Relaxed structures: Pm-3m PrCd(100) on R-3m Ba3Nb2O8(01-12)

6 cells of PrCd(100) on 2 of Ba3Nb2O8(01-12), with [010] along [01-1-1]; the film is strained by +4.0% and +2.8% in the plane and −7.3% along its normal. The learned potential PET-MAD placed the film on the substrate, for up to three pairs of terminations. DFT then relaxed up to 6 Å on each side of the interface, with the rest of the substrate held and the rest of the film rigid, and the same atoms of each slab alone.

The interface (24 Ba, 18 Cd, 16 Nb, 64 O and 18 Pr atoms), relaxed in r2SCAN+rVV10:
140
Lattice="0 7.9162 0 -12.0121 0 0 0 0 43.2" pbc="T T F"
O -6.554 5.894 6.852
O -0.548 5.894 6.852
Ba -8.877 4.947 7.428
Ba -2.871 4.947 7.428
O -6.55 0.85 7.819
O -0.544 0.85 7.819
Nb -6.055 7.051 8.186
Nb -0.049 7.051 8.186
O -10.221 6.821 8.654
O -4.215 6.821 8.654
O -10.353 3.398 9.017
O -4.347 3.398 9.017
O -7.542 3.591 9.149
O -1.536 3.591 9.149
Ba -8.752 1.135 9.296
Ba -2.746 1.135 9.296
O -7.221 6.671 9.597
O -1.215 6.671 9.597
Nb -11.928 3.256 10.001
Nb -5.923 3.256 10.001
O -6.07 1.651 10.899
O -0.064 1.651 10.899
Ba -8.991 5.156 11.044
Ba -2.985 5.156 11.044
O -11.775 4.549 11.317
O -5.769 4.549 11.317
O -9.079 7.822 11.653
O -3.073 7.822 11.653
Ba -6.01 7.215 12.009
Ba -0.004 7.215 12.009
O -8.968 2.883 12.209
O -2.962 2.883 12.209
Nb -9.009 1.216 12.974
Nb -3.003 1.216 12.974
O -10.517 5.683 13.686
O -7.501 5.683 13.686
O -4.511 5.683 13.686
O -1.495 5.683 13.686
Ba -6.006 3.359 13.858
Ba 0 3.359 13.858
O -10.517 1.036 14.03
O -7.501 1.036 14.03
O -4.511 1.036 14.03
O -1.495 1.036 14.03
Nb -9.009 5.503 14.743
Nb -3.003 5.503 14.743
O -9.009 3.849 15.548
O -3.003 3.849 15.548
Ba -6.006 7.45 15.722
Ba 0 7.45 15.722
O -9.009 6.827 16.034
O -3.003 6.827 16.034
O -6.006 2.17 16.358
O 0 2.17 16.358
Ba -9.009 1.547 16.67
Ba -3.003 1.547 16.67
O -6.006 5.148 16.844
O 0 5.148 16.844
Nb -6.006 3.494 17.65
Nb 0 3.494 17.65
O -10.504 0.045 18.362
O -7.514 0.045 18.362
O -4.498 0.045 18.362
O -1.508 0.045 18.362
Ba -9.009 5.638 18.534
Ba -3.003 5.638 18.534
O -10.504 3.314 18.706
O -7.514 3.314 18.706
O -4.498 3.314 18.706
O -1.508 3.314 18.706
Nb -6.006 7.781 19.418
Nb 0 7.781 19.418
O -0.076 6.098 20.122
O -5.928 6.124 20.204
Ba -8.995 1.74 20.396
O -5.997 1.187 20.715
O -0.115 1.16 20.745
Ba -3.006 1.816 20.724
O -9.053 4.377 21.088
O -9.134 7.216 21.14
Ba -11.934 3.785 21.156
Ba -6.148 3.838 21.313
O -2.572 4.457 21.466
O -2.994 7.363 21.947
Nb -9.161 5.783 22.301
Nb -3.001 5.712 22.768
O -10.868 5.439 23.013
Ba -6.022 7.761 23.046
O -7.567 2.048 23.065
O -10.673 2.107 23.06
O -7.52 5.545 23.148
Ba -0.068 7.829 23.103
O -4.582 2.171 23.175
O -4.736 5.359 23.25
O -1.775 2.028 23.357
Nb -9.126 1.722 24.038
O -9.323 7.684 24.114
O -1.743 5.789 24.199
Nb -3.272 1.73 24.445
Ba -11.964 3.805 24.659
Ba -6.389 3.932 24.717
O -9.154 3.406 25.029
O -3.772 7.906 25.079
O -3.649 3.026 25.761
Pr -9.318 7.169 26.419
Pr -1.753 6.881 26.504
Pr -5.217 7.356 27.056
Pr -9.269 2.977 27.238
Pr -1.707 2.817 27.432
Pr -5.144 3.039 27.615
Cd -11.511 5.191 28.394
Cd -11.411 0.777 28.627
Cd -7.337 5.268 28.61
Cd -3.393 5.319 28.939
Cd -7.464 0.867 29.011
Cd -3.368 0.808 29.257
Pr -9.467 6.851 30.612
Pr -9.473 2.978 30.676
Pr -1.409 3.06 30.709
Pr -5.437 2.972 30.818
Pr -1.282 6.926 30.756
Pr -5.474 6.892 30.88
Cd -11.429 0.987 32.61
Cd -7.425 0.987 32.61
Cd -3.421 0.987 32.61
Cd -11.429 4.945 32.61
Cd -7.425 4.945 32.61
Cd -3.421 4.945 32.61
Pr -9.429 2.958 34.52
Pr -5.425 2.958 34.52
Pr -1.421 2.958 34.52
Pr -9.429 6.916 34.52
Pr -5.425 6.916 34.52
Pr -1.421 6.916 34.52
Cd -11.428 0.976 36.264
Cd -7.424 0.976 36.264
Cd -3.42 0.976 36.264
Cd -11.428 4.934 36.264
Cd -7.424 4.934 36.264
Cd -3.42 4.934 36.264

The strained slab of Pm-3m PrCd(100) alone (18 Cd and 18 Pr atoms), relaxed in r2SCAN+rVV10:
36
Lattice="0 7.9162 0 -12.0121 0 0 0 0 22.4" pbc="T T F"
Pr -9.449 2.899 6.69
Pr -5.446 2.899 6.69
Pr -1.442 2.899 6.69
Pr -9.449 6.857 6.689
Pr -5.447 6.857 6.687
Pr -1.441 6.857 6.686
Cd -11.45 0.919 8.368
Cd -7.45 0.92 8.37
Cd -3.443 0.917 8.363
Cd -11.45 4.878 8.368
Cd -7.45 4.877 8.37
Cd -3.443 4.88 8.362
Pr -9.451 2.898 10.237
Pr -5.445 2.898 10.235
Pr -1.441 2.898 10.235
Pr -9.45 6.856 10.237
Pr -5.446 6.856 10.234
Pr -1.44 6.856 10.235
Cd -11.452 0.921 12.092
Cd -7.448 0.921 12.092
Cd -3.444 0.921 12.092
Cd -11.452 4.879 12.092
Cd -7.448 4.879 12.092
Cd -3.444 4.879 12.092
Pr -9.452 2.892 14.002
Pr -5.448 2.892 14.002
Pr -1.444 2.892 14.002
Pr -9.452 6.85 14.002
Pr -5.448 6.85 14.002
Pr -1.444 6.85 14.002
Cd -11.452 0.91 15.746
Cd -7.448 0.91 15.746
Cd -3.444 0.91 15.746
Cd -11.452 4.869 15.746
Cd -7.448 4.869 15.746
Cd -3.444 4.869 15.746

The interface (24 Ba, 18 Cd, 16 Nb, 64 O and 18 Pr atoms), relaxed in r2SCAN+rVV10:
140
Lattice="0 7.9162 0 -12.0121 0 0 0 0 43.2" pbc="T T F"
O -6.554 5.894 6.898
O -0.548 5.894 6.898
Ba -8.877 4.947 7.474
Ba -2.871 4.947 7.474
O -6.55 0.85 7.865
O -0.544 0.85 7.865
Nb -6.055 7.051 8.231
Nb -0.049 7.051 8.231
O -10.221 6.821 8.699
O -4.215 6.821 8.699
O -10.353 3.398 9.063
O -4.347 3.398 9.063
O -7.542 3.591 9.195
O -1.536 3.591 9.195
Ba -8.752 1.135 9.341
Ba -2.746 1.135 9.341
O -7.221 6.671 9.642
O -1.215 6.671 9.642
Nb -11.928 3.256 10.047
Nb -5.923 3.256 10.047
O -6.07 1.651 10.944
O -0.064 1.651 10.944
Ba -8.991 5.156 11.089
Ba -2.985 5.156 11.089
O -11.775 4.549 11.362
O -5.769 4.549 11.362
O -9.079 7.822 11.699
O -3.073 7.822 11.699
Ba -6.01 7.215 12.054
Ba -0.004 7.215 12.054
O -8.968 2.883 12.254
O -2.962 2.883 12.254
Nb -9.009 1.216 13.02
Nb -3.003 1.216 13.02
O -10.517 5.683 13.732
O -7.501 5.683 13.732
O -4.511 5.683 13.732
O -1.495 5.683 13.732
Ba -6.006 3.359 13.904
Ba 0 3.359 13.904
O -10.517 1.036 14.076
O -7.501 1.036 14.076
O -4.511 1.036 14.076
O -1.495 1.036 14.076
Nb -9.009 5.503 14.788
Nb -3.003 5.503 14.788
O -9.009 3.849 15.594
O -3.003 3.849 15.594
Ba -6.006 7.45 15.768
Ba 0 7.45 15.768
O -9.009 6.827 16.08
O -3.003 6.827 16.08
O -6.006 2.17 16.404
O 0 2.17 16.404
Ba -9.009 1.547 16.715
Ba -3.003 1.547 16.715
O -6.006 5.148 16.89
O 0 5.148 16.89
Nb -6.006 3.494 17.695
Nb 0 3.494 17.695
O -10.504 0.045 18.407
O -7.514 0.045 18.407
O -4.498 0.045 18.407
O -1.508 0.045 18.407
Ba -9.009 5.638 18.58
Ba -3.003 5.638 18.58
O -10.504 3.314 18.752
O -7.514 3.314 18.752
O -4.498 3.314 18.752
O -1.508 3.314 18.752
Nb -6.006 7.781 19.464
Nb 0 7.781 19.464
O 0.001 6.074 20.109
O -6.007 6.136 20.282
Ba -8.987 1.793 20.459
Ba -3.022 1.796 20.459
O -6.007 1.21 20.733
O -12.008 1.129 20.851
O -9.055 4.422 21.101
O -2.967 4.423 21.099
Ba -6.003 3.828 21.373
Ba -12.008 3.878 21.386
O -8.82 7.344 21.462
O -3.185 7.346 21.453
Nb -9.011 5.756 22.384
Nb -3 5.761 22.378
Ba -6.015 7.736 23.026
O -7.547 2.125 23.098
O -4.467 2.111 23.109
O -7.442 5.446 23.322
O -4.568 5.458 23.322
O -10.634 5.647 23.265
O -1.374 5.647 23.254
Ba -12.005 0.069 23.368
O -10.504 2.578 23.417
O -1.509 2.572 23.394
Nb -3.024 1.945 24.265
Nb -8.975 1.956 24.27
O -9.387 0.196 24.563
O -2.591 0.192 24.569
Ba -5.993 3.893 24.875
Ba -0.009 4.221 24.915
O -8.415 2.895 25.794
O -3.556 2.901 25.789
Cd -10.238 0.14 26.823
Cd -1.735 0.143 26.829
Cd -5.984 0.243 27.14
Cd -10.152 5.236 27.709
Cd -1.83 5.24 27.723
Cd -5.982 5.215 27.927
Pr -8.124 2.764 28.136
Pr -3.848 2.764 28.132
Pr -11.993 2.836 28.931
Pr -11.988 7.24 29.222
Pr -8.095 7.162 29.311
Pr -3.878 7.169 29.317
Cd -5.987 1.461 30.69
Cd -9.929 4.822 30.79
Cd -5.984 4.811 30.813
Cd -2.038 4.827 30.795
Cd -9.908 1.351 30.925
Cd -2.058 1.351 30.927
Pr -11.991 3.098 32.725
Pr -7.987 3.098 32.725
Pr -3.982 3.098 32.725
Pr -11.991 7.056 32.725
Pr -7.987 7.056 32.725
Pr -3.982 7.056 32.725
Cd -9.983 1.115 34.641
Cd -5.979 1.115 34.641
Cd -1.975 1.115 34.641
Cd -9.983 5.073 34.641
Cd -5.979 5.073 34.641
Cd -1.975 5.073 34.641
Pr -11.984 3.091 36.303
Pr -7.98 3.091 36.303
Pr -3.976 3.091 36.303
Pr -11.984 7.049 36.303
Pr -7.98 7.049 36.303
Pr -3.976 7.049 36.303

The strained slab of Pm-3m PrCd(100) alone (18 Cd and 18 Pr atoms), relaxed in r2SCAN+rVV10:
36
Lattice="0 7.9162 0 -12.0121 0 0 0 0 22.4" pbc="T T F"
Cd -9.981 1.119 6.666
Cd -5.977 1.119 6.666
Cd -1.973 1.119 6.666
Cd -9.981 5.077 6.666
Cd -5.977 5.077 6.666
Cd -1.973 5.077 6.666
Pr -11.985 3.099 8.413
Pr -7.981 3.099 8.413
Pr -3.977 3.099 8.413
Pr -11.985 7.057 8.413
Pr -7.981 7.057 8.413
Pr -3.977 7.057 8.413
Cd -9.981 1.126 10.308
Cd -5.977 1.126 10.308
Cd -1.973 1.126 10.308
Cd -9.981 5.084 10.308
Cd -5.977 5.084 10.308
Cd -1.973 5.084 10.308
Pr -11.988 3.105 12.155
Pr -7.984 3.105 12.155
Pr -3.979 3.105 12.155
Pr -11.988 7.063 12.155
Pr -7.984 7.063 12.155
Pr -3.979 7.063 12.155
Cd -9.98 1.122 14.072
Cd -5.976 1.122 14.072
Cd -1.972 1.122 14.072
Cd -9.98 5.08 14.072
Cd -5.976 5.08 14.072
Cd -1.972 5.08 14.072
Pr -11.981 3.098 15.734
Pr -7.977 3.098 15.734
Pr -3.973 3.098 15.734
Pr -11.981 7.056 15.734
Pr -7.977 7.056 15.734
Pr -3.973 7.056 15.734
